Relaxed surfaces of TaMoRe2 (Fm-3m)

Miller indices refer to the conventional cell with roughly a = 6.3 Å. A slab's termination, or an adsorbate's site, needn't be the most stable one. Unless it was free, the lattice is the bulk crystal's, which may come from another functional.

A (110) slab (7 Mo, 14 Re and 7 Ta atoms), relaxed in r2SCAN:
28
Lattice="4.4609 0 0 0 6.3087 0 0 0 28.2828" pbc="T T F"
Ta 0 0 7.368
Mo 0 3.154 7.474
Re 2.23 1.594 7.602
Re 2.23 4.715 7.602
Mo 2.23 0 9.597
Re 0 1.565 9.672
Ta 2.23 3.154 9.676
Re 0 4.744 9.672
Ta 0 0 11.904
Re 2.23 1.576 11.917
Mo 0 3.154 11.914
Re 2.23 4.733 11.917
Mo 2.23 0 14.141
Re 0 1.572 14.141
Ta 2.23 3.154 14.141
Re 0 4.736 14.141
Ta 0 0 16.379
Re 2.23 1.576 16.366
Mo 0 3.154 16.369
Re 2.23 4.733 16.366
Re 0 1.565 18.61
Ta 2.23 3.154 18.607
Re 0 4.744 18.61
Mo 2.23 0 18.686
Re 2.23 1.594 20.681
Re 2.23 4.715 20.681
Mo 0 3.154 20.808
Ta 0 0 20.914

A (111) slab (8 Mo, 16 Re and 8 Ta atoms), relaxed in r2SCAN:
32
Lattice="4.4609 0 0 0 7.7266 0 0 0 29.4693" pbc="T T F"
Mo 0 2.506 7.693
Re 2.23 1.407 8.507
Re 0 5.06 8.604
Ta 2.23 3.899 9.243
Ta 0 7.709 9.193
Re 0 2.541 10.222
Re 2.23 6.529 10.165
Mo 0 5.136 11.042
Mo 2.23 1.285 11.059
Re 0 0.006 11.992
Re 2.23 3.864 11.994
Ta 0 2.576 12.948
Ta 2.23 6.435 12.89
Re 2.23 1.29 13.825
Re 0 5.151 13.839
Mo 2.23 3.887 14.743
Mo 0 7.703 14.726
Re 0 2.574 15.645
Re 2.23 6.439 15.63
Ta 2.23 1.287 16.522
Ta 0 5.155 16.579
Re 0 0 17.475
Re 2.23 3.857 17.477
Mo 0 2.578 18.411
Mo 2.23 6.454 18.427
Re 2.23 1.323 19.248
Re 0 5.06 19.304
Ta 0 7.691 20.227
Ta 2.23 3.88 20.276
Re 2.23 6.529 20.865
Re 0 2.456 20.963
Mo 2.23 1.358 21.776

A (331) slab (16 Mo, 32 Re and 16 Ta atoms), relaxed in r2SCAN:
64
Lattice="4.4609 0 0 0 19.4448 0 0 0 26.4785" pbc="T T F"
Mo 0 2.874 7.645
Re 2.23 1.519 8.007
Re 0 11.037 8.061
Ta 0 19.322 8.145
Ta 2.23 9.599 8.215
Re 0 8.057 8.675
Re 2.23 17.917 8.717
Mo 2.23 6.635 8.912
Mo 0 16.364 8.966
Re 0 5.083 9.273
Re 2.23 14.907 9.416
Ta 2.23 3.642 9.5
Ta 0 13.331 9.523
Re 0 2.015 9.977
Re 2.23 11.804 9.964
Mo 2.23 0.498 10.319
Mo 0 10.239 10.27
Re 2.23 8.709 10.692
Re 0 18.434 10.726
Ta 0 7.163 11.071
Ta 2.23 16.894 11.1
Re 2.23 5.635 11.417
Re 0 15.355 11.456
Mo 0 4.106 11.718
Mo 2.23 13.836 11.728
Re 2.23 2.583 12.125
Re 0 12.314 12.112
Ta 0 1.049 12.546
Ta 2.23 10.776 12.483
Re 0 9.213 12.877
Re 2.23 18.958 12.894
Mo 2.23 7.682 13.232
Mo 0 17.392 13.246
Re 0 6.115 13.585
Re 2.23 15.86 13.602
Ta 2.23 4.58 13.933
Ta 0 14.297 13.996
Re 0 3.045 14.353
Re 2.23 12.76 14.367
Mo 2.23 1.523 14.761
Mo 0 11.238 14.751
Re 2.23 9.719 15.022
Re 0 19.438 15.061
Ta 0 8.179 15.378
Ta 2.23 17.911 15.408
Re 2.23 6.639 15.753
Re 0 16.364 15.787
Mo 0 5.131 16.16
Mo 2.23 14.835 16.208
Re 2.23 3.614 16.501
Re 0 13.27 16.515
Ta 0 1.987 16.979
Ta 2.23 11.742 16.956
Re 0 10.167 17.062
Re 2.23 0.545 17.206
Mo 2.23 8.709 17.513
Mo 0 18.439 17.566
Re 0 7.156 17.762
Re 2.23 17.017 17.804
Ta 2.23 5.752 18.333
Ta 0 15.474 18.263
Re 2.23 14.037 18.417
Re 0 4.11 18.472
Mo 2.23 2.755 18.833

A (211) slab (8 Mo, 16 Re and 8 Ta atoms), relaxed in r2SCAN:
32
Lattice="4.4609 0 0 0 10.927 0 0 0 23.9143" pbc="T T F"
Ta 2.23 0.101 7.532
Re 2.23 2.762 7.681
Mo 2.23 5.516 7.65
Re 2.23 8.287 7.691
Mo 0 1.867 8.654
Re 0 4.623 8.717
Ta 0 7.322 8.658
Re 0 10.137 8.735
Re 2.23 0.879 10.038
Ta 2.23 3.61 10.034
Re 2.23 6.353 10.041
Mo 2.23 9.078 9.984
Re 0 2.72 11.286
Mo 0 5.457 11.266
Re 0 8.186 11.267
Ta 0 10.914 11.276
Mo 2.23 1.828 12.648
Re 2.23 4.564 12.628
Ta 2.23 7.298 12.638
Re 2.23 10.025 12.647
Re 0 0.932 13.873
Ta 0 3.674 13.88
Re 0 6.406 13.876
Mo 0 9.134 13.931
Re 2.23 2.661 15.197
Re 2.23 8.075 15.179
Mo 2.23 5.418 15.261
Ta 2.23 10.89 15.256
Re 0 4.522 16.233
Re 0 9.924 16.223
Mo 0 1.769 16.264
Ta 0 7.184 16.383

A (221) slab (10 Mo, 20 Re and 10 Ta atoms), relaxed in r2SCAN:
40
Lattice="4.4609 0 0 0 13.3828 0 0 0 25.4145" pbc="T T F"
Re 2.23 1.258 7.738
Ta 0 13.243 8.072
Mo 2.23 6.55 8.192
Re 0 5.221 8.67
Re 2.23 11.771 8.69
Ta 2.23 3.657 8.956
Mo 0 10.378 9.058
Re 0 2.238 9.566
Re 2.23 8.911 9.57
Ta 0 7.497 9.936
Mo 2.23 0.714 10.035
Re 2.23 5.942 10.595
Re 0 12.643 10.63
Mo 0 4.486 11.068
Ta 2.23 11.162 11.174
Re 2.23 2.986 11.621
Re 0 9.678 11.636
Mo 2.23 8.175 12.093
Ta 0 1.505 12.161
Re 0 6.701 12.643
Re 2.23 13.373 12.771
Ta 2.23 5.186 13.253
Mo 0 11.899 13.321
Re 0 3.706 13.793
Re 2.23 10.396 13.779
Ta 0 8.912 14.241
Mo 2.23 2.205 14.347
Re 0 0.749 14.82
Re 2.23 7.432 14.784
Mo 0 5.977 15.38
Ta 2.23 12.577 15.479
Re 2.23 4.453 15.849
Re 0 11.164 15.845
Mo 2.23 9.696 16.356
Ta 0 3.034 16.458
Re 2.23 1.47 16.744
Re 0 8.303 16.724
Mo 0 0.141 17.223
Ta 2.23 6.831 17.342
Re 0 5.434 17.676
